Relaxed structures: Fm-3m Au(100) on I-4 BAsO4(100)

10 cells of Au(100) on 3 of BAsO4(100), with [01-3] along [001]; the film is strained by +4.7% and +2.6% in the plane and −6.6% along its normal. The learned potential PET-MAD placed the film on the substrate, for up to three pairs of terminations. DFT then relaxed up to 6 Å on each side of the interface, with the rest of the substrate held and the rest of the film rigid, and the same atoms of each slab alone.

The interface (As27Au60B27O108), relaxed in r2SCAN+rVV10:
222
Lattice="0 6.8046 0 -13.3417 0 0 0 0 46.08" pbc="T T F"
O -10.385 4.058 6.973
O -5.937 4.058 6.973
O -1.49 4.058 6.973
O -12.418 5.933 7.664
O -7.971 5.933 7.664
O -3.524 5.933 7.664
As -11.061 4.945 8.112
As -6.614 4.945 8.112
As -2.167 4.945 8.112
B -13.204 6.535 8.608
B -8.757 6.535 8.608
B -4.31 6.535 8.608
O -10.047 6.198 8.857
O -5.6 6.198 8.857
O -1.152 6.198 8.857
O -12.642 0.785 9.316
O -8.195 0.785 9.316
O -3.748 0.785 9.316
O -11.795 4.258 9.512
O -7.348 4.258 9.512
O -2.9 4.258 9.512
O -10.142 2.603 9.793
O -5.695 2.603 9.793
O -1.248 2.603 9.793
As -8.924 1.728 10.544
As -4.477 1.728 10.544
As -0.03 1.728 10.544
B -11.128 3.441 10.496
B -6.681 3.441 10.496
B -2.234 3.441 10.496
O -12.133 2.638 11.227
O -7.686 2.638 11.227
O -3.239 2.638 11.227
O -10.395 4.206 11.52
O -5.947 4.206 11.52
O -1.5 4.206 11.52
O -9.627 0.8 11.762
O -5.18 0.8 11.762
O -0.732 0.8 11.762
O -12.349 6.006 12.027
O -7.902 6.006 12.027
O -3.455 6.006 12.027
B -8.895 0 12.754
B -4.447 0 12.754
B 0 0 12.754
As -11.118 5.103 12.754
As -6.671 5.103 12.754
As -2.224 5.103 12.754
O -9.886 6.006 13.488
O -5.439 6.006 13.488
O -0.992 6.006 13.488
O -12.608 0.798 13.746
O -8.161 0.798 13.746
O -3.714 0.798 13.746
O -11.852 4.2 13.986
O -7.404 4.2 13.986
O -2.957 4.2 13.986
O -10.126 2.604 14.244
O -5.679 2.604 14.244
O -1.232 2.604 14.244
As -8.895 1.701 14.978
As -4.447 1.701 14.978
As 0 1.701 14.978
B -11.118 3.402 14.978
B -6.671 3.402 14.978
B -2.224 3.402 14.978
O -12.11 2.604 15.711
O -7.663 2.604 15.711
O -3.216 2.604 15.711
O -10.384 4.2 15.97
O -5.937 4.2 15.97
O -1.49 4.2 15.97
O -9.628 0.798 16.209
O -5.181 0.798 16.209
O -0.734 0.798 16.209
O -12.35 6.006 16.468
O -7.902 6.006 16.468
O -3.455 6.006 16.468
B -8.895 0 17.201
B -4.447 0 17.201
B 0 0 17.201
As -11.118 5.103 17.201
As -6.671 5.103 17.201
As -2.224 5.103 17.201
O -9.886 6.006 17.935
O -5.439 6.006 17.935
O -0.992 6.006 17.935
O -12.608 0.798 18.193
O -8.161 0.798 18.193
O -3.714 0.798 18.193
O -11.852 4.2 18.433
O -7.404 4.2 18.433
O -2.957 4.2 18.433
O -10.126 2.604 18.691
O -5.679 2.604 18.691
O -1.232 2.604 18.691
As -8.895 1.701 19.425
As -4.447 1.701 19.425
As 0 1.701 19.425
B -11.118 3.402 19.425
B -6.671 3.402 19.425
B -2.224 3.402 19.425
O -12.11 2.604 20.158
O -7.663 2.604 20.158
O -3.216 2.604 20.158
O -10.384 4.2 20.417
O -5.937 4.2 20.417
O -1.49 4.2 20.417
O -9.628 0.798 20.657
O -5.181 0.798 20.657
O -0.734 0.798 20.657
O -12.35 6.006 20.915
O -7.902 6.006 20.915
O -3.455 6.006 20.915
As -11.123 5.1 21.642
As -6.675 5.101 21.639
As -2.228 5.101 21.641
B -8.9 6.799 21.643
B -4.452 6.799 21.643
B -0.005 6.799 21.643
O -9.894 6.001 22.369
O -5.447 6.002 22.369
O -0.999 6.001 22.369
O -12.615 0.79 22.641
O -8.169 0.788 22.64
O -3.717 0.785 22.643
O -7.41 4.184 22.844
O -11.856 4.193 22.857
O -2.963 4.191 22.853
O -5.669 2.601 23.139
O -10.117 2.613 23.157
O -1.224 2.613 23.151
As -4.423 1.724 23.85
As -13.32 1.728 23.851
As -8.871 1.726 23.851
B -11.114 3.434 23.889
B -6.662 3.425 23.869
B -2.22 3.434 23.884
O -12.106 2.61 24.599
O -7.651 2.605 24.589
O -3.212 2.611 24.596
O -10.434 4.261 24.845
O -5.974 4.259 24.814
O -1.537 4.264 24.836
O -9.586 0.8 25.096
O -5.146 0.801 25.095
O -0.697 0.803 25.093
O -12.133 6.278 25.522
O -7.685 6.262 25.508
O -3.245 6.27 25.514
B -8.983 6.558 25.787
B -4.544 6.559 25.787
B -0.092 6.569 25.794
As -11.152 4.983 26.244
As -6.705 4.961 26.212
As -2.256 4.983 26.235
O -9.743 5.883 26.7
O -5.311 5.874 26.689
O -0.859 5.894 26.7
O -7.396 4.003 27.308
O -11.829 4.063 27.383
O -2.916 4.059 27.379
Au -9.643 0.296 29.53
Au -3.007 0.36 29.527
Au -7.001 1.545 29.515
Au -0.343 1.672 29.512
Au -10.945 2.838 29.499
Au -4.439 2.927 29.531
Au -8.434 4.396 29.549
Au -12.354 5.934 29.542
Au -1.512 4.375 29.586
Au -5.599 5.787 29.62
Au -8.967 2.337 31.427
Au -2.328 2.365 31.421
Au -12.917 3.71 31.398
Au -6.361 3.699 31.393
Au -10.376 5.034 31.387
Au -3.617 5.01 31.387
Au -7.679 6.383 31.445
Au -1.028 6.441 31.44
Au -11.66 0.997 31.479
Au -4.994 0.989 31.486
Au -1.642 4.378 33.347
Au -12.326 5.744 33.347
Au -5.648 5.727 33.342
Au -9.658 0.284 33.356
Au -2.993 0.289 33.356
Au -7.007 1.657 33.356
Au -0.336 1.667 33.355
Au -10.992 3.023 33.362
Au -4.331 3.03 33.355
Au -8.331 4.373 33.353
Au -11.663 0.975 35.269
Au -4.993 0.975 35.269
Au -8.995 2.336 35.269
Au -2.324 2.336 35.269
Au -12.998 3.697 35.269
Au -6.327 3.697 35.269
Au -10.329 5.058 35.269
Au -3.658 5.058 35.269
Au -7.661 6.419 35.269
Au -0.99 6.419 35.269
Au -9.662 0.292 37.213
Au -2.991 0.292 37.213
Au -6.994 1.652 37.213
Au -0.323 1.652 37.213
Au -10.996 3.013 37.213
Au -4.325 3.013 37.213
Au -8.328 4.374 37.213
Au -1.657 4.374 37.213
Au -12.33 5.735 37.213
Au -5.659 5.735 37.213
Au -11.665 0.973 39.112
Au -4.995 0.973 39.112
Au -8.997 2.334 39.112
Au -2.326 2.334 39.112
Au -13 3.695 39.112
Au -6.329 3.695 39.112
Au -10.331 5.056 39.112
Au -3.66 5.056 39.112
Au -7.663 6.417 39.112
Au -0.992 6.417 39.112

The strained slab of Fm-3m Au(100) alone (Au60), relaxed in r2SCAN+rVV10:
60
Lattice="0 6.8046 0 -13.3417 0 0 0 0 23.04" pbc="T T F"
Au -9.67 0.297 6.752
Au -2.997 0.299 6.751
Au -6.992 1.658 6.751
Au -0.321 1.659 6.752
Au -10.99 3.014 6.753
Au -4.321 3.018 6.752
Au -8.331 4.378 6.753
Au -1.656 4.381 6.753
Au -12.34 5.747 6.752
Au -5.666 5.743 6.752
Au -11.667 0.978 8.641
Au -4.995 0.978 8.639
Au -8.993 2.335 8.639
Au -2.323 2.338 8.638
Au -12.996 3.7 8.635
Au -6.326 3.699 8.636
Au -10.335 5.059 8.635
Au -3.662 5.061 8.635
Au -7.667 6.422 8.637
Au -0.998 6.424 8.639
Au -9.666 0.294 10.568
Au -2.996 0.296 10.568
Au -6.995 1.658 10.568
Au -0.325 1.659 10.568
Au -10.997 3.019 10.567
Au -4.327 3.019 10.567
Au -8.331 4.379 10.565
Au -1.66 4.379 10.566
Au -12.336 5.74 10.567
Au -5.664 5.739 10.566
Au -11.666 0.976 12.489
Au -4.996 0.976 12.489
Au -8.998 2.337 12.489
Au -2.327 2.337 12.489
Au -13.001 3.698 12.489
Au -6.33 3.698 12.489
Au -10.332 5.059 12.489
Au -3.662 5.059 12.489
Au -7.664 6.42 12.489
Au -0.993 6.42 12.489
Au -9.665 0.292 14.433
Au -2.994 0.292 14.433
Au -6.997 1.653 14.433
Au -0.326 1.653 14.433
Au -10.999 3.014 14.433
Au -4.328 3.014 14.433
Au -8.331 4.375 14.433
Au -1.66 4.375 14.433
Au -12.333 5.736 14.433
Au -5.662 5.736 14.433
Au -11.669 0.974 16.333
Au -4.998 0.974 16.333
Au -9 2.335 16.333
Au -2.329 2.335 16.333
Au -13.003 3.696 16.333
Au -6.332 3.696 16.333
Au -10.334 5.056 16.333
Au -3.664 5.056 16.333
Au -7.666 6.417 16.333
Au -0.995 6.417 16.333
